Relaxed surfaces of Y5Si3 (P63/mcm)

Miller indices refer to the conventional cell with roughly a = 8.5 Å, c = 6.4 Å. A slab's termination, or an adsorbate's site, needn't be the most stable one. Unless it was free, the lattice is the bulk crystal's, which may come from another functional.

A (0001) slab (12 Si and 20 Y atoms), relaxed in r2SCAN:
32
Lattice="8.4554 0 0 -4.2277 7.3226 0 0 0 28.0984" pbc="T T F"
Y 0 4.882 7.811
Si -1.532 2.925 9.269
Si 2.46 4.533 9.269
Si -0.928 7.187 9.269
Y 6.298 0.059 9.473
Y 1.13 1.838 9.473
Y 5.255 5.425 9.473
Y 4.228 2.441 10.708
Y 0 4.882 10.959
Si 5.142 0.026 12.428
Si 1.679 2.856 12.428
Si 5.861 4.44 12.428
Y -1.036 1.812 12.492
Y 3.176 5.519 12.492
Y -2.14 7.314 12.492
Y 4.228 2.441 13.98
Y 0 4.882 14.119
Y 6.368 0.009 15.607
Y 1.051 1.804 15.607
Y 5.264 5.51 15.607
Si -1.634 2.882 15.67
Si 2.548 4.467 15.67
Si -0.915 7.296 15.67
Y 4.228 2.441 17.139
Y 0 4.882 17.39
Y -1.027 1.898 18.625
Y 3.098 5.484 18.625
Y -2.071 7.263 18.625
Si 5.156 0.136 18.829
Si 1.767 2.79 18.829
Si 5.76 4.397 18.829
Y 4.228 2.441 20.288

A (0001) slab (12 Si and 20 Y atoms), relaxed in r2SCAN with the first 16 atoms held:
32
Lattice="8.4554 0 0 -4.2277 7.3226 0 0 0 26.4986" pbc="T T F"
Y 4.228 2.441 10.85
Y 0 4.882 10.85
Y 2.06 0 12.449
Si 5.126 0 12.449
Y -1.03 1.784 12.449
Si 1.665 2.883 12.449
Si -2.563 4.439 12.449
Y 3.198 5.539 12.449
Y 4.228 2.441 14.049
Y 0 4.882 14.049
Si 3.329 0 15.649
Y 6.396 0 15.649
Y 1.03 1.784 15.649
Si -1.665 2.883 15.649
Si 2.563 4.439 15.649
Y -3.198 5.539 15.649
Y 4.228 2.441 7.669
Y 0 4.882 7.669
Si 3.359 0 9.094
Si -1.679 2.909 9.094
Si 2.548 4.414 9.094
Y 6.314 0 9.452
Y 1.071 1.855 9.452
Y -3.157 5.468 9.452
Y 4.228 2.441 17.374
Y 0 4.882 17.374
Si 5.268 0 18.597
Si 1.594 2.76 18.597
Si -2.634 4.563 18.597
Y 2.245 0 18.698
Y -1.123 1.944 18.698
Y 3.105 5.378 18.698

A (10-12) slab (24 Si and 40 Y atoms), relaxed in r2SCAN:
64
Lattice="8.4554 0 0 0 15.9822 0 0 0 26.4047" pbc="T T F"
Si 7.017 4.49 7.895
Si 5.666 12.481 7.895
Y 1.149 3.653 8.297
Y 8.28 6.987 8.256
Y 3.078 11.644 8.297
Y 4.403 14.978 8.256
Si 3.355 1.882 8.895
Si 0.873 9.874 8.895
Y 6.316 2.04 9.052
Y 4.408 4.859 9.061
Y 6.367 10.031 9.052
Y 8.275 12.85 9.061
Y 1.092 0.32 9.773
Y 3.136 8.312 9.773
Si 5.877 7.346 10.033
Si 6.806 15.337 10.033
Si 1.726 5.793 10.294
Si 2.501 13.784 10.294
Y 7.45 4.851 11.01
Y 5.233 12.842 11.01
Y 4.211 0.25 11.287
Y 0.017 8.241 11.287
Y 2.136 3.207 11.722
Si 5.152 3.196 11.682
Y 2.092 11.198 11.722
Si 7.531 11.187 11.682
Y 4.203 6.015 12.202
Y 0.024 14.006 12.202
Y 7.417 1.555 12.445
Y 5.266 9.546 12.445
Si 1.665 0.565 12.875
Si 2.562 8.556 12.875
Si 6.79 7.122 13.53
Si 5.893 15.113 13.53
Y 1.039 6.132 13.96
Y 3.189 14.123 13.96
Y 4.252 1.671 14.203
Y 8.431 9.662 14.203
Si 3.303 4.49 14.722
Y 6.32 4.48 14.682
Si 0.924 12.482 14.722
Y 6.363 12.471 14.682
Y 4.244 7.437 15.118
Y 8.439 15.428 15.118
Y 1.006 2.836 15.395
Y 3.222 10.827 15.395
Si 6.729 1.894 16.11
Si 5.954 9.885 16.11
Si 2.579 0.341 16.372
Si 1.649 8.332 16.372
Y 7.364 7.366 16.632
Y 5.319 15.357 16.632
Y 4.048 2.828 17.343
Y 0.18 10.819 17.343
Y 2.14 5.646 17.352
Y 2.088 13.637 17.352
Si 5.101 5.804 17.509
Si 7.582 13.795 17.509
Y 0.176 0.7 18.149
Y 7.306 4.034 18.107
Y 4.052 8.691 18.149
Y 5.377 12.025 18.107
Si 1.438 3.196 18.51
Si 2.789 11.187 18.51

A (11-22) slab (30 Si and 50 Y atoms), relaxed in r2SCAN:
80
Lattice="10.6039 0 0 0 14.6451 0 0 0 26.9722" pbc="T T F"
Si 7.937 0 8.064
Y 2.159 1.762 8.128
Y 2.159 12.883 8.128
Y 9.03 2.674 8.202
Y 9.03 11.971 8.202
Si 6.724 4.482 8.278
Y 3.812 4.858 8.26
Y 3.812 9.787 8.26
Si 6.724 10.163 8.278
Y 6.767 7.323 8.51
Y 1.049 7.323 8.554
Si 0.911 4.369 8.713
Si 0.911 10.276 8.713
Si 10.458 0 8.784
Y 5.792 1.811 9.085
Y 5.792 12.834 9.085
Si 3.962 7.323 9.874
Y 9.272 5.475 10.305
Y 9.272 9.17 10.305
Si 3.464 2.877 10.616
Si 3.464 11.768 10.616
Y 0.431 2.285 10.922
Y 0.431 12.36 10.922
Y 8.331 0 10.97
Y 5.654 4.933 10.994
Y 5.654 9.712 10.994
Y 3.347 0 11.07
Si 8.04 2.899 11.174
Si 8.04 11.746 11.174
Y 2.254 5.511 11.507
Y 2.254 9.134 11.507
Si 7.44 7.323 11.647
Si 0.815 0 12.83
Y 5.953 1.8 12.874
Y 5.953 12.845 12.874
Si 0.09 4.436 13.122
Si 0.09 10.209 13.122
Y 10.387 7.323 13.348
Y 2.422 2.567 13.486
Y 7.723 4.881 13.486
Y 7.723 9.765 13.486
Y 2.422 12.078 13.486
Y 5.06 7.323 13.624
Si 4.753 4.436 13.85
Si 4.753 10.209 13.85
Si 4.028 0 14.142
Y 9.494 1.8 14.098
Y 9.494 12.845 14.098
Si 8.006 7.323 15.325
Y 2.589 5.511 15.465
Y 2.589 9.134 15.465
Si 7.407 2.899 15.798
Si 7.407 11.746 15.798
Y 1.496 0 15.902
Y 7.116 0 16.003
Y 4.413 2.285 16.05
Y 9.793 4.933 15.978
Y 9.793 9.712 15.978
Y 4.413 12.36 16.05
Si 1.379 2.877 16.356
Si 1.379 11.768 16.356
Y 6.175 5.475 16.667
Y 6.175 9.17 16.667
Si 0.881 7.323 17.098
Y 9.655 1.811 17.887
Y 9.655 12.834 17.887
Si 4.989 0 18.188
Si 3.932 4.369 18.259
Si 3.932 10.276 18.259
Y 3.794 7.323 18.418
Y 8.68 7.323 18.462
Si 8.723 4.482 18.694
Y 1.031 4.858 18.712
Y 1.031 9.787 18.712
Si 8.723 10.163 18.694
Y 2.684 1.762 18.845
Y 6.417 2.674 18.771
Y 6.417 11.971 18.771
Y 2.684 12.883 18.845
Si 7.51 0 18.909

A (10-10) slab (12 Si and 20 Y atoms), relaxed in r2SCAN with the first 12 atoms held:
32
Lattice="6.3992 0 0 0 8.4554 0 0 0 28.1615" pbc="T T F"
Si 1.6 2.563 12.089
Si 4.799 5.892 12.089
Y 0 0 12.532
Y 3.2 0 12.532
Y 4.799 3.198 13.189
Y 1.6 5.257 13.189
Si 4.799 0.898 14.973
Y 1.6 2.168 14.973
Y 4.799 6.287 14.973
Si 1.6 7.557 14.973
Y 4.799 3.198 16.756
Y 1.6 5.257 16.756
Y 4.799 2.48 7.562
Y 1.6 5.976 7.562
Si 1.6 3.203 7.799
Si 4.799 5.252 7.799
Y 1.6 1.053 9.496
Y 4.799 7.402 9.496
Y 0 4.228 10.126
Y 3.2 4.228 10.126
Si 4.799 1.647 10.398
Si 1.6 6.809 10.398
Y 0 0 17.428
Y 3.2 0 17.428
Si 1.6 2.575 17.831
Si 4.799 5.881 17.831
Si 4.799 1.611 19.581
Si 1.6 6.844 19.581
Y 0 4.228 19.796
Y 3.2 4.228 19.796
Y 1.6 1.122 20.356
Y 4.799 7.333 20.356
